Crystal record: Na2TlGaSe6 (Cm)

Na2TlGaSe6 was derived from KTlSe3 (Cmc21; itself a constructed crystal) by replacing 50% of the Tl by Ga in an ordered pattern, then replacing K by Na.

We optimised the atoms and lattice with plane-wave PBEsol in our DFT code, keeping the symmetry. For comparison we relaxed it with the hybrid HSE06 (VASP) and the machine-learned potential PET-OMat-S.

Computing times, on virtual CPUs of a shared AMD EPYC server
Method | k-points | One run
PBEsol (our DFT code) | 5×5×4 | 67 s on 1 CPU
r2SCAN (our DFT code) | 5×5×4 | 55 s on 1 CPU
HISS (our DFT code) | 3×3×2 | 2.7 min on 1 CPU
HSE06 (VASP) | 3×3×2 | not given
PET-OMat-S | n/a | under 1 s on 1 CPU
One run is the wall time to compute the 10-atom cell from scratch, at fixed geometry with those k-points, plus any analysis of its bands, orbitals and charges, which differs between methods. Semilocal runs correct the energies, forces and stresses of HISS (our DFT code) and HSE06 (VASP) for a coarse k-mesh, and a single run's time leaves them out.

Spin-orbit coupling is left out of the properties listed below, though the crystal holds Tl. The HSE06 k-mesh is coarse, which can put its gap about 0.1 eV off.

data_Na2TlGaSe6
_symmetry_space_group_name_H-M 'Cm'
_symmetry_Int_Tables_number 8
_cell_length_a 9.184
_cell_length_b 7.367
_cell_length_c 7.533
_cell_angle_alpha 90
_cell_angle_beta 97.26
_cell_angle_gamma 90
loop_
_atom_site_label
_atom_site_fract_x
_atom_site_fract_y
_atom_site_fract_z
Na1 0.8876 0 0.4712
Na2 0.1094 0 0.0141
Se1 0.7833 0 0.9396
Se2 0.2211 0 0.4138
Se3 0.3713 0.2389 0.1337
Se4 0.1495 0.2599 0.5923
Ga1 0.5155 0 0.3694
Tl1 0.4415 0 0.8299

Band gap (eV): PBEsol gives 0.06, HSE06 gives 0.60
Formation energy (eV/atom): PBEsol gives −0.401, HSE06 gives −0.445, PET-OMat-S gives −0.419
Volume per atom (Å³): PBEsol gives 25.28, HSE06 gives 27.82, PET-OMat-S gives 29.06
Bulk modulus (GPa): PBEsol gives 20, PET-OMat-S gives 18

The PBEsol gap is so narrow that the bands may be crossed or inverted. The hybrid HISS in our DFT code disagrees on the band gap, giving 1.11 eV. MS1 in the program VASP has no result, as its relaxation didn't settle in 14 steps.

At 0 K, PBEsol finds no imaginary vibration at the zone centre, though r2SCAN in our DFT code finds it unstable, with imaginary vibration at the zone centre (down to 27i cm⁻¹).